Relaxed point defects in SrSbSe2F (P4/nmm)

Each is one defect in a periodic cell, named by the atoms that it adds and removes. Nearby atoms may have rearranged, and its site needn't be the most stable one. Unless it was free, the lattice is the bulk crystal's, which may come from another functional.

Cl in place of one Se atom (ClF16Sb16Se31Sr16, charge +1), relaxed in r2SCAN+rVV10:
80
Lattice="8.1648 8.1648 0 -8.1648 8.1648 0 0 0 14.3184" pbc="T T T"
F -1.061 9.185 0.004
Sr 0.984 1.02 1.381
Sr -3.101 5.105 1.398
Sr 0.986 5.101 1.411
Sr 5.064 5.101 1.4
Sr -3.102 9.185 1.415
Sr 0.986 9.185 1.408
Sr 5.068 9.184 1.398
Sr 0.985 13.268 1.408
Se -1.051 3.048 2.715
Se -1.068 7.142 2.708
Se 3.026 7.139 2.707
Se 7.115 7.155 2.713
Se -1.067 11.228 2.707
Se 3.027 11.231 2.706
Se 2.998 3.039 2.766
Se -5.167 7.164 2.763
Sb -1.168 3.08 5.228
Sb 7 7.124 5.227
Sb -1.137 7.172 5.228
Sb 2.943 7.159 5.228
Sb -1.137 11.201 5.227
Sb 2.946 11.211 5.227
Sb 2.993 3.151 5.283
Sb -5.169 7.055 5.28
Se -2.883 5.143 5.6
Se 1.219 5.124 5.6
Se -2.869 9.187 5.6
Se 1.215 9.187 5.582
Se 5.306 9.185 5.588
Se -2.883 13.233 5.602
Se 1.221 13.248 5.601
Se -6.967 9.187 5.722
Sb 0.939 1.016 8.539
Se -0.77 3.016 8.733
Se -0.795 7.137 8.74
Se 3.275 7.126 8.742
Se -0.795 11.217 8.74
Se 3.274 11.231 8.739
Se -0.768 15.342 8.732
Se -4.885 7.136 8.799
Se -4.885 11.22 8.8
Sb -3.169 5.099 9.088
Sb 0.94 5.114 9.081
Sb 4.997 5.095 9.089
Sb -3.146 9.179 9.104
Sb 0.92 9.178 9.095
Sb 4.994 9.179 9.077
Sb 0.94 13.245 9.081
Se -3.088 5.095 11.608
Se 0.987 5.084 11.604
Se 5.078 5.105 11.608
Se -3.099 9.182 11.623
Se 0.987 9.183 11.616
Se 5.094 9.185 11.599
Se 0.987 13.28 11.604
Cl 1.007 1.019 11.666
Sr -1.031 3.045 12.883
Sr 3.016 3.045 12.883
Sr -1.054 7.14 12.911
Sr 3.033 7.139 12.903
Sr -5.15 7.159 12.882
Sr 7.134 7.158 12.882
Sr -1.054 11.228 12.911
Sr 3.033 11.229 12.903
F 0.992 3.061 14.307
F -1.054 5.088 14.312
F 3.024 5.087 14.313
F -3.115 7.146 14.313
F 0.988 7.14 14.316
F 5.085 7.143 14.303
F -5.139 9.185 14.316
F 3.029 9.185 14.311
F 7.115 9.185 14.296
F -3.115 11.225 14.314
F 0.988 11.23 14.316
F 5.084 11.227 14.304
F -1.055 13.282 14.311
F 3.024 13.285 14.312
F 0.991 15.31 14.305

Cl in place of one Se atom (ClF16Sb16Se31Sr16, atomic moments summing to 0.5 μB), relaxed in r2SCAN+rVV10:
80
Lattice="8.1648 8.1648 0 -8.1648 8.1648 0 0 0 14.3184" pbc="T T T"
F 1.02 3.054 0
F -1.026 5.098 0
F 3.053 5.097 0.002
F -5.115 9.179 0
F -1.031 9.178 -0.001
F 3.054 9.179 -0.001
F 7.145 9.18 0.007
F 3.052 13.26 0.001
F 1.02 15.307 0
Sr -3.07 5.1 1.414
Sr 1.015 5.102 1.426
Sr 5.097 5.096 1.412
Sr -7.144 9.181 1.431
Sr -3.071 9.179 1.423
Sr 1.011 9.18 1.417
Sr 5.099 9.18 1.417
Sr 1.014 13.258 1.422
Se -1.024 3.061 2.727
Se 3.061 3.062 2.726
Se -5.112 7.135 2.729
Se -1.032 7.138 2.714
Se 3.067 7.15 2.718
Se -1.03 11.217 2.718
Se 3.065 11.212 2.719
Se -1.019 15.298 2.725
Sb -0.999 3.185 5.243
Sb -0.966 7.148 5.244
Sb 3.166 7.191 5.243
Sb -0.966 11.196 5.248
Sb 3.151 11.168 5.246
Sb -4.99 11.268 5.249
Sb -0.988 15.186 5.243
Sb -5.007 7.103 5.254
Cl 1.017 1.086 5.416
Se 0.793 5.124 5.544
Se -3.197 4.983 5.566
Se 5.008 5.246 5.565
Se -3.343 9.185 5.561
Se 0.764 9.173 5.562
Se 4.917 9.187 5.563
Se 0.782 13.237 5.56
Se -0.807 3.041 8.72
Se -4.892 7.12 8.74
Se -0.814 7.13 8.743
Se -4.892 11.217 8.732
Se -0.821 11.21 8.75
Se -0.811 15.297 8.732
Se 3.267 7.131 8.754
Se 3.269 11.211 8.753
Sb 0.91 1.007 9.066
Sb -3.174 5.086 9.084
Sb 0.904 5.09 9.064
Sb 4.99 5.095 9.084
Sb -3.18 9.172 9.061
Sb 0.901 9.174 9.073
Sb 4.985 9.172 9.079
Sb 0.901 13.253 9.07
Se -3.067 5.092 11.61
Se 1.011 5.088 11.591
Se 5.095 5.094 11.609
Se -7.149 9.178 11.582
Se -3.072 9.174 11.59
Se 1.016 9.174 11.6
Se 5.102 9.175 11.606
Se 1.014 13.261 11.598
Sr -1.021 3.056 12.902
Sr -5.105 7.137 12.898
Sr -1.022 7.139 12.896
Sr 3.058 7.137 12.895
Sr -5.105 11.22 12.898
Sr -1.023 11.216 12.894
Sr 3.059 11.218 12.896
Sr -1.02 15.301 12.901
F -3.063 7.14 14.313
F 1.022 7.138 14.315
F 5.104 7.14 14.313
F -3.063 11.22 14.312
F 1.021 11.22 14.314
F 5.105 11.22 14.315
F -1.027 13.259 14.315
